Relaxed point defects in Cu2CdSiSe2S2 (Pmn21)

Each is one defect in a periodic cell, named by the atoms that it adds and removes. Nearby atoms may have rearranged, and its site needn't be the most stable one. Unless it was free, the lattice is the bulk crystal's, which may come from another functional.

One S vacancy (Cd8Cu16S15Se16Si8), relaxed in r2SCAN+rVV10:
63
Lattice="7.7471 6.603 -6.3938 7.7471 -6.603 -6.3938 -7.7471 6.603 -6.3938" pbc="T T T"
Se 7.871 5.846 -16.627
Cu 9.682 4.345 -15.924
Cu 5.949 4.435 -15.932
Se 7.749 1.339 -13.787
S 5.621 4.35 -13.657
S 2.134 4.237 -13.561
S 9.869 4.346 -13.649
S 2.141 10.96 -13.64
Se 11.611 0.949 -13.424
Se 3.881 7.52 -13.379
Se 3.791 1.031 -13.346
Si 3.864 5.293 -12.85
Cd 7.762 5.646 -12.912
Cu 5.819 2.27 -12.722
Cu 9.687 2.273 -12.682
Cu 1.956 8.873 -12.704
Cu 1.998 2.234 -12.167
Se 11.647 -1.423 -10.6
Se 3.889 -1.281 -10.554
Se 3.716 5.007 -10.556
S -1.701 2.338 -10.478
S 6.037 2.259 -10.458
S 9.507 2.261 -10.423
S -1.662 8.893 -10.45
S 1.757 8.852 -10.438
Se 7.791 -0.989 -10.246
Se 0.043 5.552 -10.222
Se 7.701 5.656 -10.242
Cu 1.806 3.436 -9.966
Cd 3.586 1.311 -9.936
Si 0.209 1.565 -9.777
Cd 11.693 1.037 -9.658
Si 7.755 1.23 -9.686
Cd 3.851 7.526 -9.667
Si 0.039 7.8 -9.681
Cu 5.828 -2.25 -9.525
Cu 5.795 4.343 -9.514
Cu -1.991 4.392 -9.542
Cu 9.655 4.362 -9.52
Cu 9.71 -2.302 -9.425
Se -0.016 1.501 -7.454
Se 7.791 -5.151 -7.353
Se 7.748 1.379 -7.397
S 2.2 4.298 -7.379
S 5.56 -2.249 -7.263
S -2.185 4.383 -7.262
Se 3.833 1.003 -7.195
S 5.632 4.332 -7.245
Si 3.842 -1.183 -6.53
Cd 7.71 -1.068 -6.475
Si 3.876 5.32 -6.506
Cd 0.066 5.462 -6.505
Si -3.897 5.383 -6.441
Cd 7.74 5.581 -6.449
Cu 5.774 -4.339 -6.318
Cu 5.75 2.226 -6.315
Cu -1.961 2.321 -6.273
Cu 1.941 2.274 -6.305
Se 3.832 -1.272 -4.225
S 1.699 2.282 -4.065
S -1.778 2.247 -4.013
Cd 3.881 1.171 -3.239
Si -0.009 1.264 -3.249

One S vacancy (Cd8Cu16S15Se16Si8, charge -2), loosely relaxed in r2SCAN+rVV10:
63
Lattice="7.7471 6.603 -6.3938 7.7471 -6.603 -6.3938 -7.7471 6.603 -6.3938" pbc="T T T"
Se 7.852 5.948 -16.585
Cu 9.658 4.436 -15.926
Cu 5.98 4.547 -15.914
Se 7.735 1.385 -13.787
S 9.899 4.338 -13.657
Se 3.887 0.923 -13.57
S 2.156 4.253 -13.57
S 5.577 4.34 -13.645
S 2.133 10.953 -13.63
Se 11.615 0.937 -13.419
Se 3.85 7.543 -13.353
Si 3.859 5.328 -12.805
Cd 7.749 5.524 -12.85
Cd -0.003 12.249 -12.778
Cu 5.745 2.25 -12.702
Cu 9.703 2.267 -12.688
Cu 1.915 8.882 -12.678
Cu 2.637 2.461 -12.192
Se 11.625 -1.473 -10.598
Se 3.926 -1.354 -10.604
S -1.927 2.294 -10.457
S 6.094 2.263 -10.452
Se 3.667 5.093 -10.531
S -1.674 8.99 -10.464
S 9.532 2.256 -10.421
S 1.71 8.919 -10.417
Se 7.819 -0.975 -10.274
Se 0.036 5.619 -10.177
Se 7.679 5.624 -10.195
Cd 3.549 1.29 -10.063
Cu 1.774 3.17 -10.026
Si 7.779 1.247 -9.696
Cd 3.819 7.566 -9.678
Si -0.012 7.858 -9.693
Cd 11.607 0.958 -9.606
Si 0.03 1.742 -9.641
Cu 5.876 -2.211 -9.508
Cu 5.71 4.33 -9.507
Cu -1.974 4.386 -9.544
Cu 9.647 4.355 -9.497
Cu 9.688 -2.354 -9.431
Se 7.863 -5.129 -7.369
Se 7.74 1.348 -7.398
S 2.197 4.295 -7.399
S 5.591 -2.258 -7.256
Se -0.08 1.365 -7.317
S -2.15 4.316 -7.264
Se 3.847 0.967 -7.224
S 5.641 4.348 -7.23
Cd 0.071 5.485 -6.552
Si 3.867 -1.188 -6.528
Si -3.859 5.347 -6.482
Si 3.858 5.308 -6.502
Cd 7.733 -1.096 -6.413
Cu 1.924 2.269 -6.37
Cu 5.831 -4.367 -6.331
Cu 5.729 2.228 -6.333
Cu -1.963 2.293 -6.22
Se 3.82 -1.311 -4.241
S 1.666 2.248 -4.103
S -1.785 2.262 -3.971
Cd 3.9 1.158 -3.414
Si -0.037 1.242 -3.23

One S vacancy (Cd8Cu16S15Se16Si8, charge -1, atomic moments summing to 0.6 μB), loosely relaxed in r2SCAN+rVV10:
63
Lattice="7.7471 6.603 -6.3938 7.7471 -6.603 -6.3938 -7.7471 6.603 -6.3938" pbc="T T T"
Se 7.869 5.906 -16.595
Cu 9.676 4.387 -15.931
Cu 5.992 4.49 -15.923
Se 7.762 1.356 -13.792
S 5.597 4.343 -13.65
S 9.884 4.341 -13.656
S 2.136 4.279 -13.584
S 2.139 10.96 -13.636
Se 3.891 0.966 -13.478
Se 11.631 0.946 -13.411
Se 3.873 7.534 -13.351
Cd 7.757 5.562 -12.855
Si 3.862 5.313 -12.827
Cu 5.823 2.266 -12.705
Cu 9.71 2.271 -12.687
Cu 1.94 8.879 -12.694
Cu 2.268 2.329 -12.316
Se 11.654 -1.445 -10.588
Se 3.913 -1.309 -10.576
S 6.048 2.262 -10.45
Se 3.67 5.037 -10.545
S -1.652 8.938 -10.466
S -1.833 2.308 -10.446
S 9.51 2.26 -10.426
S 1.748 8.878 -10.432
Se 7.806 -0.974 -10.261
Se 0.03 5.583 -10.206
Se 7.677 5.638 -10.194
Cd 3.504 1.318 -10.094
Cu 1.748 3.3 -10.043
Si 7.753 1.245 -9.694
Si 0.091 1.647 -9.662
Cd 3.838 7.532 -9.662
Si 0.026 7.826 -9.689
Cd 11.625 0.999 -9.618
Cu 5.861 -2.224 -9.513
Cu 5.726 4.331 -9.498
Cu -1.99 4.391 -9.54
Cu 9.645 4.359 -9.509
Cu 9.705 -2.315 -9.445
Se 7.746 1.377 -7.402
S 2.201 4.298 -7.366
Se 7.851 -5.136 -7.334
S 5.575 -2.249 -7.258
Se -0.052 1.418 -7.343
S -2.166 4.339 -7.261
Se 3.84 0.982 -7.246
S 5.639 4.342 -7.224
Si 3.851 -1.176 -6.537
Si 3.871 5.317 -6.492
Si -3.871 5.358 -6.459
Cd 0.066 5.473 -6.526
Cd 7.708 -1.062 -6.45
Cd 7.744 5.61 -6.403
Cu 5.818 -4.336 -6.311
Cu 5.727 2.22 -6.333
Cu 1.953 2.259 -6.33
Cu -1.959 2.306 -6.223
Se 3.819 -1.293 -4.24
S 1.687 2.264 -4.073
S -1.779 2.254 -3.969
Cd 3.907 1.161 -3.341
Si -0.015 1.254 -3.22

One S vacancy (Cd8Cu16S15Se16Si8), relaxed in HSE06:
63
Lattice="7.7471 6.603 -6.3938 7.7471 -6.603 -6.3938 -7.7471 6.603 -6.3938" pbc="T T T"
Se 7.879 5.869 -16.646
Cu 9.675 4.348 -15.916
Cu 5.963 4.449 -15.934
Se 7.75 1.336 -13.81
S 5.614 4.373 -13.637
S 9.87 4.371 -13.621
S 2.149 10.977 -13.626
S 2.13 4.256 -13.545
Se 11.612 0.929 -13.434
Se 3.793 1.012 -13.352
Se 3.888 7.494 -13.39
Cd 7.755 5.662 -12.917
Si 3.859 5.291 -12.845
Cu 5.818 2.262 -12.726
Cu 9.689 2.26 -12.684
Cu 1.966 8.857 -12.711
Cu 1.986 2.213 -12.207
Se 11.649 -1.417 -10.607
Se 3.875 -1.281 -10.577
Se 3.702 5 -10.575
S -1.688 2.328 -10.457
S 9.501 2.234 -10.403
S 6.047 2.259 -10.442
S 1.753 8.825 -10.423
S -1.657 8.864 -10.424
Se 7.786 -0.969 -10.259
Se 7.701 5.678 -10.262
Se 0.054 5.571 -10.235
Cu 1.795 3.448 -9.972
Cd 3.643 1.267 -9.904
Si 0.201 1.537 -9.783
Cd 11.697 1.028 -9.656
Si 7.753 1.224 -9.684
Cd 3.845 7.503 -9.666
Si 0.041 7.787 -9.682
Cu 5.827 -2.237 -9.529
Cu -1.986 4.42 -9.542
Cu 5.792 4.371 -9.507
Cu 9.646 4.372 -9.527
Cu 9.696 -2.28 -9.429
Se 0.001 1.502 -7.488
Se 7.787 -5.157 -7.377
Se 7.749 1.375 -7.416
S 2.204 4.324 -7.354
S 5.553 -2.225 -7.247
Se 3.831 0.993 -7.198
S -2.188 4.402 -7.242
S 5.625 4.357 -7.216
Si 3.841 -1.176 -6.528
Cd 7.707 -1.054 -6.474
Si 3.873 5.331 -6.492
Cd 0.067 5.486 -6.507
Cd 7.743 5.594 -6.466
Si -3.897 5.391 -6.447
Cu 5.769 -4.346 -6.322
Cu 5.752 2.215 -6.314
Cu -1.957 2.301 -6.286
Cu 1.949 2.267 -6.299
Se 3.827 -1.266 -4.246
S -1.78 2.224 -4
S 1.691 2.265 -4.04
Si -0.017 1.258 -3.252
Cd 3.878 1.155 -3.239

One S vacancy (Cd8Cu16S15Se16Si8, charge -1, atomic moments summing to 0.6 μB), relaxed in HSE06:
63
Lattice="7.7471 6.603 -6.3938 7.7471 -6.603 -6.3938 -7.7471 6.603 -6.3938" pbc="T T T"
Se 7.867 5.928 -16.604
Cu 9.671 4.397 -15.927
Cu 5.992 4.506 -15.92
Se 7.763 1.352 -13.817
S 2.136 4.293 -13.559
S 5.591 4.365 -13.623
S 9.882 4.361 -13.631
S 2.145 10.979 -13.621
Se 3.895 0.944 -13.487
Se 11.637 0.924 -13.421
Se 3.874 7.512 -13.366
Cd 7.752 5.594 -12.865
Si 3.859 5.315 -12.816
Cu 5.822 2.254 -12.707
Cu 9.715 2.253 -12.689
Cu 1.945 8.868 -12.696
Cu 2.262 2.298 -12.331
Se 11.649 -1.442 -10.598
Se 3.905 -1.302 -10.602
Se 3.66 5.034 -10.558
S 9.506 2.239 -10.406
S -1.838 2.297 -10.42
S 6.062 2.25 -10.436
S -1.65 8.92 -10.442
S 1.739 8.855 -10.411
Se 7.799 -0.958 -10.273
Se 0.048 5.599 -10.217
Se 7.679 5.661 -10.216
Cd 3.537 1.297 -10.073
Cu 1.746 3.296 -10.037
Si 7.757 1.237 -9.693
Si 0.08 1.623 -9.683
Cd 3.834 7.516 -9.66
Si 0.021 7.813 -9.692
Cd 11.624 0.988 -9.622
Cu 5.854 -2.213 -9.515
Cu 5.732 4.347 -9.501
Cu -1.984 4.416 -9.543
Cu 9.64 4.373 -9.516
Cu 9.691 -2.295 -9.442
Se 7.856 -5.139 -7.359
Se -0.042 1.431 -7.382
Se 7.746 1.372 -7.42
Se 3.839 0.968 -7.256
S 2.207 4.328 -7.344
S 5.566 -2.234 -7.238
S -2.165 4.356 -7.244
S 5.634 4.367 -7.205
Si 3.849 -1.17 -6.538
Si 3.871 5.325 -6.48
Si -3.869 5.363 -6.466
Cd 0.067 5.491 -6.529
Cd 7.705 -1.05 -6.449
Cd 7.748 5.626 -6.414
Cu 5.819 -4.353 -6.307
Cu 5.726 2.208 -6.335
Cu 1.963 2.253 -6.332
Cu -1.96 2.288 -6.228
Se 3.819 -1.29 -4.265
S 1.685 2.25 -4.054
S -1.777 2.229 -3.95
Cd 3.907 1.143 -3.344
Si -0.014 1.249 -3.225

One S vacancy (Cd8Cu16S15Se16Si8, charge -2), relaxed in HSE06:
63
Lattice="7.7471 6.603 -6.3938 7.7471 -6.603 -6.3938 -7.7471 6.603 -6.3938" pbc="T T T"
Se 7.842 5.985 -16.591
Cu 9.642 4.459 -15.936
Cu 5.995 4.558 -15.915
Se 7.732 1.379 -13.813
Se 3.895 0.895 -13.584
S 5.571 4.363 -13.622
S 9.899 4.354 -13.642
S 2.141 10.973 -13.614
S 2.16 4.278 -13.543
Se 11.624 0.917 -13.423
Se 3.85 7.524 -13.371
Cd 7.746 5.547 -12.854
Si 3.861 5.339 -12.793
Cd 0.008 12.269 -12.783
Cu 5.742 2.234 -12.705
Cu 9.705 2.247 -12.692
Cu 1.92 8.871 -12.68
Cu 2.628 2.427 -12.211
Se 11.629 -1.479 -10.611
Se 3.924 -1.351 -10.624
Se 3.66 5.106 -10.543
S 6.104 2.247 -10.44
S 9.525 2.238 -10.403
S -1.953 2.276 -10.431
S 1.702 8.898 -10.398
S -1.666 8.963 -10.447
Se 7.822 -0.953 -10.288
Se 0.057 5.63 -10.188
Se 7.677 5.642 -10.208
Cd 3.561 1.276 -10.067
Cu 1.764 3.146 -10.017
Si 7.779 1.242 -9.696
Cd 3.819 7.567 -9.674
Si -0.012 7.841 -9.695
Cd 11.589 0.937 -9.613
Si -0.005 1.723 -9.649
Cu -1.967 4.405 -9.553
Cu 5.882 -2.196 -9.511
Cu 5.711 4.336 -9.509
Cu 9.643 4.37 -9.502
Cu 9.68 -2.327 -9.425
Se 7.885 -5.124 -7.385
Se 7.746 1.339 -7.417
S 2.203 4.323 -7.367
Se -0.084 1.37 -7.344
S -2.148 4.335 -7.252
S 5.584 -2.24 -7.237
Se 3.844 0.956 -7.234
S 5.64 4.377 -7.209
Cd 0.072 5.503 -6.556
Si 3.862 -1.181 -6.533
Si -3.854 5.348 -6.482
Si 3.863 5.314 -6.493
Cd 7.731 -1.083 -6.414
Cu 1.925 2.254 -6.37
Cu 5.836 -4.38 -6.327
Cu 5.732 2.217 -6.342
Cu -1.971 2.279 -6.221
Se 3.821 -1.311 -4.267
S 1.664 2.239 -4.077
S -1.776 2.241 -3.951
Cd 3.902 1.141 -3.424
Si -0.032 1.235 -3.228
